Relaxed structures: Pm-3m YPd3(110) on R-3m Ba3Nb2O8(01-12)

2 cells of YPd3(110) on 1 of Ba3Nb2O8(01-12), with [1-10] along [2-1-10]; the film is strained by +4.0% and −3.1% in the plane and +0.1% along its normal. The learned potential PET-MAD placed the film on the substrate, for up to three pairs of terminations. DFT then relaxed up to 6 Å on each side of the interface, with the rest of the substrate held and the rest of the film rigid, and the same atoms of each slab alone.

The interface (12 Ba, 8 Nb, 32 O, 24 Pd and 8 Y atoms), relaxed in r2SCAN+rVV10:
84
Lattice="6.0061 0 0 0 7.9162 0 0 0 44.8" pbc="T T F"
O 5.458 5.893 7.196
Ba 3.135 4.947 7.772
O 5.462 0.849 8.163
Nb 5.957 7.051 8.53
O 1.791 6.821 8.998
O 1.66 3.398 9.362
O 4.47 3.59 9.493
Ba 3.26 1.135 9.64
O 4.791 6.671 9.941
Nb 0.084 3.256 10.345
O 5.942 1.651 11.243
Ba 3.021 5.156 11.388
O 0.237 4.549 11.661
O 2.933 7.822 11.997
Ba 6.002 7.215 12.353
O 3.044 2.883 12.553
Nb 3.003 1.216 13.318
O 1.495 5.683 14.03
O 4.511 5.683 14.03
Ba 0 3.359 14.202
O 1.495 1.036 14.375
O 4.511 1.036 14.375
Nb 3.003 5.503 15.087
O 3.003 3.849 15.893
Ba 0 7.45 16.067
O 3.003 6.827 16.378
O 0 2.17 16.702
Ba 3.003 1.547 17.014
O 0 5.148 17.188
Nb 0 3.494 17.994
O 1.508 0.045 18.706
O 4.498 0.045 18.706
Ba 3.003 5.638 18.878
O 1.508 3.314 19.05
O 4.498 3.314 19.05
Nb 0 7.781 19.762
O -0.001 6.12 20.539
Ba 3.011 1.804 20.74
O 5.974 1.176 21.074
O 3.067 4.449 21.403
Ba 0.014 3.841 21.716
O 2.928 7.412 21.884
Nb 3.027 5.766 22.702
O 1.641 2.204 23.292
O 4.609 2.217 23.538
Ba 0.117 7.876 23.484
O 1.442 5.537 23.625
O 4.624 5.632 23.629
Nb 3.035 2.001 24.471
O 2.899 0.312 25.265
Ba 5.997 4.309 25.376
O 2.92 3.448 25.633
Y 2.952 7.369 27.374
Pd 5.961 7.336 27.649
Y 2.957 3.298 27.806
Pd 5.956 3.069 27.868
Pd 1.433 5.305 28.902
Pd 4.483 5.306 28.901
Pd 1.535 1.22 29.064
Pd 4.378 1.217 29.059
Pd 2.959 7.154 30.431
Y 5.962 7.197 30.536
Pd 2.959 3.294 30.551
Y 5.961 3.278 30.597
Pd 1.479 1.26 31.932
Pd 4.442 1.259 31.931
Pd 1.474 5.246 31.933
Pd 4.445 5.246 31.933
Y 2.96 3.252 33.413
Pd 5.963 3.253 33.376
Y 2.96 7.21 33.413
Pd 5.963 7.211 33.376
Pd 1.437 1.275 34.794
Pd 4.486 1.275 34.793
Pd 1.437 5.233 34.794
Pd 4.486 5.233 34.793
Pd 2.962 3.254 36.232
Pd 2.962 7.212 36.232
Y 5.965 3.252 36.316
Y 5.965 7.21 36.316
Pd 1.534 1.273 37.564
Pd 4.386 1.275 37.56
Pd 1.534 5.231 37.564
Pd 4.386 5.233 37.56

The slab of R-3m Ba3Nb2O8(01-12) alone (12 Ba, 8 Nb and 32 O atoms), relaxed in r2SCAN+rVV10:
52
Lattice="6.0061 0 0 0 7.9162 0 0 0 32" pbc="T T F"
O 5.458 5.893 6.659
Ba 3.135 4.947 7.235
O 5.462 0.849 7.626
Nb 5.957 7.051 7.992
O 1.791 6.821 8.46
O 1.66 3.398 8.824
O 4.47 3.59 8.956
Ba 3.26 1.135 9.102
O 4.791 6.671 9.403
Nb 0.084 3.256 9.808
O 5.942 1.651 10.705
Ba 3.021 5.156 10.85
O 0.237 4.549 11.123
O 2.933 7.822 11.46
Ba 6.002 7.215 11.815
O 3.044 2.883 12.015
Nb 3.003 1.216 12.781
O 1.495 5.683 13.493
O 4.511 5.683 13.493
Ba 0 3.359 13.665
O 1.495 1.036 13.837
O 4.511 1.036 13.837
Nb 3.003 5.503 14.549
O 3.003 3.849 15.355
Ba 0 7.45 15.529
O 3.003 6.827 15.841
O 0 2.17 16.165
Ba 3.003 1.547 16.477
O 0 5.148 16.651
Nb 0 3.494 17.456
O 1.508 0.045 18.169
O 4.498 0.045 18.169
Ba 3.003 5.638 18.341
O 1.508 3.314 18.513
O 4.498 3.314 18.513
Nb 0 7.781 19.225
O 5.967 6.122 19.997
Ba 3.007 1.785 20.191
O 0.069 1.184 20.534
O 2.774 4.444 20.892
Ba 5.993 3.847 21.167
O 3.076 7.339 21.299
Nb 2.92 5.737 22.204
O 4.225 2.328 22.607
Ba 5.745 7.863 22.88
O 4.539 5.401 23.055
O 1.341 5.591 23.179
O 1.219 2.183 23.531
Nb 3.053 1.938 24.007
O 3.508 0.213 24.36
Ba 5.87 4.048 24.779
O 3.566 3.067 25.357

The strained slab of Pm-3m YPd3(110) alone (24 Pd and 8 Y atoms), relaxed in r2SCAN+rVV10:
32
Lattice="6.0061 0 0 0 7.9162 0 0 0 23.04" pbc="T T F"
Y 2.98 3.209 6.613
Pd 5.983 3.208 6.635
Y 2.982 7.167 6.613
Pd 5.983 7.166 6.635
Pd 1.496 1.229 7.875
Pd 4.464 1.23 7.875
Pd 1.496 5.188 7.875
Pd 4.464 5.187 7.875
Pd 2.98 3.208 9.359
Y 5.984 3.208 9.433
Pd 2.98 7.166 9.359
Y 5.983 7.166 9.433
Pd 1.495 1.229 10.814
Pd 4.464 1.229 10.814
Pd 1.495 5.187 10.814
Pd 4.464 5.187 10.814
Y 2.979 3.207 12.291
Pd 5.982 3.208 12.254
Y 2.979 7.165 12.291
Pd 5.982 7.166 12.254
Pd 1.456 1.23 13.672
Pd 4.505 1.23 13.671
Pd 1.456 5.188 13.672
Pd 4.505 5.188 13.671
Pd 2.981 3.209 15.11
Pd 2.981 7.167 15.11
Y 5.985 3.207 15.194
Y 5.985 7.165 15.194
Pd 1.553 1.228 16.442
Pd 4.405 1.23 16.438
Pd 1.553 5.186 16.442
Pd 4.405 5.188 16.438

The interface (12 Ba, 8 Nb, 32 O, 24 Pd and 8 Y atoms), relaxed in r2SCAN+rVV10:
84
Lattice="6.0061 0 0 0 7.9162 0 0 0 44.8" pbc="T T F"
O 5.458 5.893 7.176
Ba 3.135 4.947 7.752
O 5.462 0.849 8.143
Nb 5.957 7.051 8.51
O 1.791 6.821 8.977
O 1.66 3.398 9.341
O 4.47 3.59 9.473
Ba 3.26 1.135 9.619
O 4.791 6.671 9.921
Nb 0.084 3.256 10.325
O 5.942 1.651 11.223
Ba 3.021 5.156 11.368
O 0.237 4.549 11.641
O 2.933 7.822 11.977
Ba 6.002 7.215 12.332
O 3.044 2.883 12.533
Nb 3.003 1.216 13.298
O 1.495 5.683 14.01
O 4.511 5.683 14.01
Ba 0 3.359 14.182
O 1.495 1.036 14.354
O 4.511 1.036 14.354
Nb 3.003 5.503 15.066
O 3.003 3.849 15.872
Ba 0 7.45 16.046
O 3.003 6.827 16.358
O 0 2.17 16.682
Ba 3.003 1.547 16.994
O 0 5.148 17.168
Nb 0 3.494 17.974
O 1.508 0.045 18.686
O 4.498 0.045 18.686
Ba 3.003 5.638 18.858
O 1.508 3.314 19.03
O 4.498 3.314 19.03
Nb 0 7.781 19.742
O 5.976 6.055 20.355
Ba 3.018 1.804 20.817
O 0.025 1.136 21.102
Ba 0.052 3.812 21.509
O 2.773 4.461 21.488
O 2.957 7.383 21.804
Nb 3.086 5.809 22.724
O 4.508 2.312 23.298
O 4.838 5.609 23.297
O 1.64 2.221 23.516
Ba 0.047 0.048 23.666
O 1.755 5.841 24.032
Nb 3.173 2.076 24.569
Ba 0.076 4.054 24.961
O 3.765 0.42 25.25
O 3.568 3.609 25.576
Pd 1.927 5.949 26.376
Pd 1.136 1.835 26.726
Y 3.548 7.899 27.453
Y 3.407 3.868 27.746
Pd 0.342 7.552 27.795
Pd 0.417 4.111 27.899
Pd 5.027 1.892 29.053
Pd 2.039 1.873 29.207
Pd 2.056 5.921 29.175
Pd 4.83 5.869 29.238
Pd 3.473 3.85 30.621
Y 0.458 7.839 30.632
Pd 3.492 7.887 30.576
Y 0.468 3.893 30.663
Pd 1.965 1.908 32.053
Pd 4.968 1.908 32.053
Pd 1.965 5.866 32.053
Pd 4.968 5.866 32.053
Pd 0.483 3.888 33.513
Y 3.469 3.888 33.469
Pd 0.483 7.846 33.513
Y 3.469 7.846 33.469
Pd 1.918 1.91 34.95
Pd 5.004 1.91 34.896
Pd 1.918 5.868 34.95
Pd 5.004 5.868 34.896
Pd 3.405 3.889 36.238
Pd 3.405 7.847 36.238
Y 0.453 3.889 36.447
Y 0.453 7.847 36.447
Pd 4.711 1.91 37.574
Pd 4.711 5.868 37.574

The strained slab of Pm-3m YPd3(110) alone (24 Pd and 8 Y atoms), relaxed in r2SCAN+rVV10:
32
Lattice="6.0061 0 0 0 7.9162 0 0 0 25.6" pbc="T T F"
Pd 1.785 1.89 7.288
Pd 1.785 5.849 7.288
Y 3.516 3.87 8.434
Y 3.516 7.828 8.434
Pd 0.443 3.869 8.586
Pd 0.443 7.827 8.586
Pd 2.003 1.89 9.939
Pd 4.94 1.89 9.901
Pd 2.003 5.848 9.939
Pd 4.94 5.848 9.901
Pd 3.472 3.869 11.336
Pd 3.472 7.827 11.336
Y 0.461 3.869 11.392
Y 0.461 7.827 11.392
Pd 1.957 1.89 12.801
Pd 4.96 1.89 12.801
Pd 1.957 5.848 12.801
Pd 4.96 5.848 12.801
Y 3.461 3.87 14.217
Y 3.461 7.827 14.217
Pd 0.475 3.87 14.26
Pd 0.475 7.828 14.26
Pd 4.996 1.892 15.643
Pd 4.996 5.85 15.643
Pd 1.91 1.892 15.697
Pd 1.91 5.85 15.697
Pd 3.397 3.871 16.986
Pd 3.397 7.829 16.986
Y 0.445 3.871 17.195
Y 0.445 7.829 17.195
Pd 4.703 1.892 18.321
Pd 4.703 5.85 18.321

The interface (12 Ba, 8 Nb, 32 O, 24 Pd and 8 Y atoms), relaxed in r2SCAN+rVV10:
84
Lattice="6.0061 0 0 0 7.9162 0 0 0 43.2" pbc="T T F"
O 5.458 5.893 6.749
Ba 3.135 4.947 7.325
O 5.462 0.849 7.716
Nb 5.957 7.051 8.082
O 1.791 6.821 8.55
O 1.66 3.398 8.914
O 4.47 3.59 9.046
Ba 3.26 1.135 9.192
O 4.791 6.671 9.493
Nb 0.084 3.256 9.898
O 5.942 1.651 10.795
Ba 3.021 5.156 10.94
O 0.237 4.549 11.213
O 2.933 7.822 11.55
Ba 6.002 7.215 11.905
O 3.044 2.883 12.105
Nb 3.003 1.216 12.87
O 1.495 5.683 13.583
O 4.511 5.683 13.583
Ba 0 3.359 13.755
O 1.495 1.036 13.927
O 4.511 1.036 13.927
Nb 3.003 5.503 14.639
O 3.003 3.849 15.445
Ba 0 7.45 15.619
O 3.003 6.827 15.931
O 0 2.17 16.255
Ba 3.003 1.547 16.567
O 0 5.148 16.741
Nb 0 3.494 17.546
O 1.508 0.045 18.258
O 4.498 0.045 18.258
Ba 3.003 5.638 18.431
O 1.508 3.314 18.603
O 4.498 3.314 18.603
Nb 0 7.781 19.315
O 0.018 6.085 20.006
Ba 3.009 1.783 20.297
O 0.01 1.151 20.662
O 2.945 4.406 20.988
Ba 0.039 3.844 21.167
O 3.091 7.296 21.173
Nb 3.029 5.783 22.222
O 4.517 2.358 23.025
O 1.543 2.233 23.051
O 4.646 5.509 23.092
Ba 5.953 7.856 23.099
O 1.44 5.62 23.176
Nb 3.062 1.86 24.046
O 3.245 0.053 24.162
Ba 0.055 4.028 24.633
O 3.028 3.08 25.593
Pd 1.5 6.135 26.505
Pd 4.526 6.141 26.491
Pd 1.364 1.875 26.551
Pd 4.694 1.889 26.554
Y 3.022 4.009 27.692
Pd 0.016 0.019 27.913
Y 3.022 0.069 27.944
Pd 0.015 4.102 27.861
Pd 1.515 2.089 29.324
Pd 4.525 2.088 29.326
Pd 1.54 5.991 29.316
Pd 4.499 5.992 29.313
Y 0.018 0.076 30.75
Pd 3.02 4.033 30.726
Pd 3.02 0.081 30.756
Y 0.016 4.048 30.754
Pd 1.517 2.06 32.176
Pd 4.524 2.06 32.177
Pd 1.517 6.018 32.176
Pd 4.524 6.018 32.177
Pd 0.017 0.082 33.645
Y 3.018 0.081 33.596
Pd 0.017 4.04 33.645
Y 3.018 4.039 33.596
Pd 1.488 2.061 35.109
Pd 4.552 2.063 35.113
Pd 1.488 6.019 35.109
Pd 4.552 6.021 35.113
Y 0.02 0.087 36.418
Pd 3.021 0.082 36.367
Y 0.02 4.045 36.418
Pd 3.021 4.04 36.367

The strained slab of Pm-3m YPd3(110) alone (24 Pd and 8 Y atoms), relaxed in r2SCAN+rVV10:
32
Lattice="6.0061 0 0 0 7.9162 0 0 0 23.04" pbc="T T F"
Pd 1.443 2.131 6.599
Pd 4.579 2.131 6.599
Pd 1.442 6.09 6.599
Pd 4.58 6.089 6.599
Y 3.011 0.151 7.84
Y 3.011 4.11 7.838
Pd 0.008 0.153 7.912
Pd 0.008 4.11 7.912
Pd 1.531 2.131 9.348
Pd 4.492 2.131 9.349
Pd 1.53 6.089 9.348
Pd 4.492 6.089 9.349
Y 0.008 0.152 10.746
Y 0.008 4.11 10.746
Pd 3.011 0.152 10.771
Pd 3.011 4.11 10.771
Pd 1.508 2.131 12.201
Pd 4.515 2.131 12.203
Pd 1.508 6.089 12.201
Pd 4.515 6.089 12.203
Y 3.01 0.151 13.621
Y 3.01 4.109 13.621
Pd 0.008 0.152 13.67
Pd 0.008 4.11 13.67
Pd 1.479 2.132 15.135
Pd 4.543 2.133 15.138
Pd 1.479 6.09 15.135
Pd 4.543 6.091 15.138
Y 0.012 0.158 16.444
Pd 3.012 0.152 16.393
Y 0.012 4.116 16.444
Pd 3.012 4.111 16.393
